Relaxed structures from a DFT study of Ge on Si's site next to interstitial Fe in Si (Fd-3m)

They can include metastable forms, forms that only their symmetry keeps from distorting, and reference structures, such as a clean host or a free molecule. Many lattices were held, and may come from another functional. Learned potentials proposed many of the starting structures, and made any amorphous part.

A supercell with the defect (1 Fe, 1 Ge and 215 Si atoms, charge +1, net moment 3 μB), relaxed in HSE06:
217
Lattice="16.3327 0 0 0 0 16.3327 0 -16.3327 0" pbc="T T T"
Si 6.125 -15.653 0.681
Si 11.516 -15.659 0.681
Si 0.69 -15.634 0.705
Fe 14.298 -15.635 0.719
Si 3.405 -12.933 0.68
Si 8.84 -12.929 0.68
Si 14.311 -12.926 0.702
Si 0.678 -10.207 0.68
Si 6.123 -10.208 0.681
Si 11.572 -10.206 0.682
Si 3.403 -7.488 0.68
Si 8.846 -7.489 0.682
Si 14.291 -7.487 0.681
Si 0.682 -4.771 0.68
Si 6.123 -4.766 0.682
Si 11.566 -4.771 0.681
Si 14.285 -2.094 0.683
Si 3.407 -2.041 0.682
Si 8.84 -2.046 0.681
Si 4.767 -14.291 2.041
Si 7.484 -11.567 2.042
Si 12.926 -11.572 2.048
Si 2.064 -11.547 2.033
Si 4.771 -8.84 2.041
Si 10.209 -8.847 2.044
Si 15.653 -8.845 2.041
Si 2.044 -6.128 2.042
Si 7.488 -6.124 2.041
Si 12.93 -6.128 2.041
Si 4.765 -3.403 2.044
Si 10.204 -3.408 2.037
Si 2.042 -0.687 2.05
Si 7.483 -0.682 2.041
Si 10.194 -14.281 2.055
Si 15.739 -14.209 2.123
Si 15.663 -3.416 2.055
Si 12.881 -0.729 2.053
Si 3.407 -15.652 3.402
Si 8.838 -15.654 3.406
Si 14.308 -15.637 3.403
Si 6.125 -12.929 3.404
Si 11.563 -12.927 3.407
Si 3.415 -10.196 3.407
Si 8.845 -10.207 3.402
Si 14.291 -10.206 3.401
Si 0.682 -7.487 3.403
Si 6.129 -7.483 3.405
Si 11.568 -7.487 3.404
Si 3.404 -4.766 3.403
Si 8.846 -4.766 3.406
Si 14.29 -4.774 3.406
Si 11.542 -2.07 3.445
Si 0.686 -2.049 3.407
Si 6.125 -2.044 3.405
Si 0.747 -12.863 3.471
Si 2.065 -14.298 4.786
Si 7.483 -14.289 4.766
Si 12.926 -14.287 4.757
Si 4.769 -11.566 4.765
Si 10.203 -11.566 4.766
Si 15.645 -11.546 4.786
Si 2.045 -8.843 4.765
Si 7.488 -8.846 4.764
Si 12.929 -8.848 4.763
Si 4.766 -6.125 4.764
Si 10.208 -6.127 4.764
Si 15.655 -6.129 4.766
Si 2.046 -3.409 4.767
Si 7.485 -3.404 4.764
Si 12.939 -3.416 4.777
Si 4.764 -0.683 4.763
Si 10.196 -0.672 4.777
Si 15.658 -0.687 4.757
Si 0.677 -15.653 6.125
Si 6.122 -15.653 6.123
Si 11.571 -15.652 6.127
Si 3.417 -12.925 6.138
Si 8.845 -12.93 6.125
Si 14.291 -12.934 6.125
Si 0.686 -10.194 6.138
Si 6.127 -10.207 6.127
Si 11.568 -10.208 6.125
Si 3.405 -7.484 6.127
Si 8.847 -7.487 6.126
Si 14.291 -7.489 6.123
Si 0.681 -4.766 6.126
Si 6.125 -4.765 6.126
Si 11.566 -4.77 6.131
Si 3.403 -2.043 6.125
Si 8.841 -2.046 6.131
Si 14.292 -2.04 6.127
Si 4.774 -14.29 7.492
Si 10.209 -14.289 7.485
Si 15.653 -14.291 7.486
Si 2.045 -11.566 7.488
Si 7.488 -11.568 7.487
Si 12.929 -11.57 7.483
Si 4.766 -8.846 7.486
Si 10.208 -8.848 7.486
Si 15.654 -8.837 7.492
Si 2.043 -6.124 7.487
Si 7.486 -6.125 7.485
Si 12.931 -6.131 7.485
Si 4.764 -3.403 7.486
Si 10.207 -3.404 7.487
Si 15.655 -3.403 7.485
Si 2.042 -0.682 7.483
Si 7.481 -0.68 7.484
Si 12.93 -0.681 7.486
Si 3.405 -15.653 8.841
Si 8.842 -15.652 8.841
Si 14.291 -15.653 8.844
Si 0.683 -12.929 8.844
Si 11.568 -12.929 8.847
Si 3.405 -10.206 8.849
Si 8.847 -10.208 8.847
Si 14.291 -10.206 8.841
Si 6.125 -7.486 8.848
Si 11.568 -7.488 8.846
Si 3.403 -4.764 8.847
Si 8.845 -4.766 8.847
Si 14.292 -4.769 8.841
Si 0.682 -2.043 8.847
Si 6.123 -2.043 8.847
Si 11.568 -2.044 8.846
Si 6.131 -12.928 8.852
Si 0.683 -7.48 8.852
Si 2.05 -14.289 10.199
Si 7.49 -14.291 10.21
Si 12.93 -14.292 10.203
Si 4.767 -11.567 10.207
Si 10.209 -11.568 10.207
Si 15.655 -11.561 10.198
Si 2.044 -8.844 10.207
Si 7.487 -8.847 10.207
Si 12.932 -8.847 10.204
Si 4.764 -6.125 10.207
Si 10.207 -6.128 10.205
Si 15.653 -6.121 10.21
Si 2.043 -3.402 10.207
Si 7.484 -3.405 10.205
Si 12.929 -3.412 10.198
Si 4.764 -0.68 10.204
Si 10.198 -0.683 10.198
Si 15.652 -0.681 10.204
Si 0.69 -15.652 11.555
Si 6.122 -15.652 11.567
Si 11.557 -15.653 11.554
Si 3.406 -12.93 11.566
Si 8.849 -12.928 11.57
Si 14.291 -12.921 11.554
Si 0.682 -10.206 11.566
Si 6.126 -10.207 11.569
Si 11.567 -10.204 11.565
Si 3.404 -7.486 11.569
Si 8.846 -7.487 11.568
Si 14.292 -7.489 11.567
Si 0.683 -4.762 11.571
Si 6.124 -4.765 11.568
Si 11.568 -4.769 11.565
Si 14.291 -2.053 11.555
Si 3.407 -2.044 11.565
Si 8.842 -2.044 11.565
Si 4.766 -14.288 12.929
Si 10.206 -14.296 12.929
Si 15.689 -14.255 12.893
Si 2.052 -11.559 12.922
Si 7.486 -11.567 12.929
Si 12.94 -11.557 12.92
Si 4.766 -8.844 12.928
Si 10.208 -8.845 12.929
Si 15.656 -8.846 12.929
Si 2.044 -6.125 12.929
Si 7.483 -6.128 12.928
Si 12.929 -6.129 12.925
Si 4.766 -3.403 12.929
Si 10.195 -3.416 12.921
Si 15.648 -3.404 12.93
Si 2.054 -0.671 12.921
Si 7.482 -0.682 12.925
Si 12.888 -0.723 12.889
Ge 14.288 -15.661 14.227
Si 3.407 -15.651 14.293
Si 8.839 -15.653 14.287
Si 0.694 -12.918 14.284
Si 6.125 -12.929 14.29
Si 11.543 -12.888 14.271
Si 3.407 -10.204 14.29
Si 8.841 -10.201 14.289
Si 14.293 -10.205 14.293
Si 0.682 -7.486 14.29
Si 6.125 -7.487 14.291
Si 11.569 -7.487 14.291
Si 3.41 -4.77 14.289
Si 8.841 -4.771 14.291
Si 14.291 -4.772 14.288
Si 0.722 -2.066 14.273
Si 11.552 -2.06 14.282
Si 6.125 -2.043 14.291
Si 2.04 -14.286 15.645
Si 12.872 -14.268 15.63
Si 4.764 -11.568 15.65
Si 15.658 -11.573 15.644
Si 2.043 -8.848 15.65
Si 12.916 -3.417 15.636
Si 10.194 -0.696 15.635
Si 15.678 -0.736 15.634
Si 7.484 -14.291 15.651
Si 10.195 -11.553 15.661
Si 7.483 -8.845 15.652
Si 12.931 -8.846 15.652
Si 4.766 -6.128 15.652
Si 10.205 -6.129 15.651
Si 15.653 -6.128 15.651
Si 2.057 -3.416 15.661
Si 7.483 -3.407 15.651
Si 4.766 -0.681 15.652
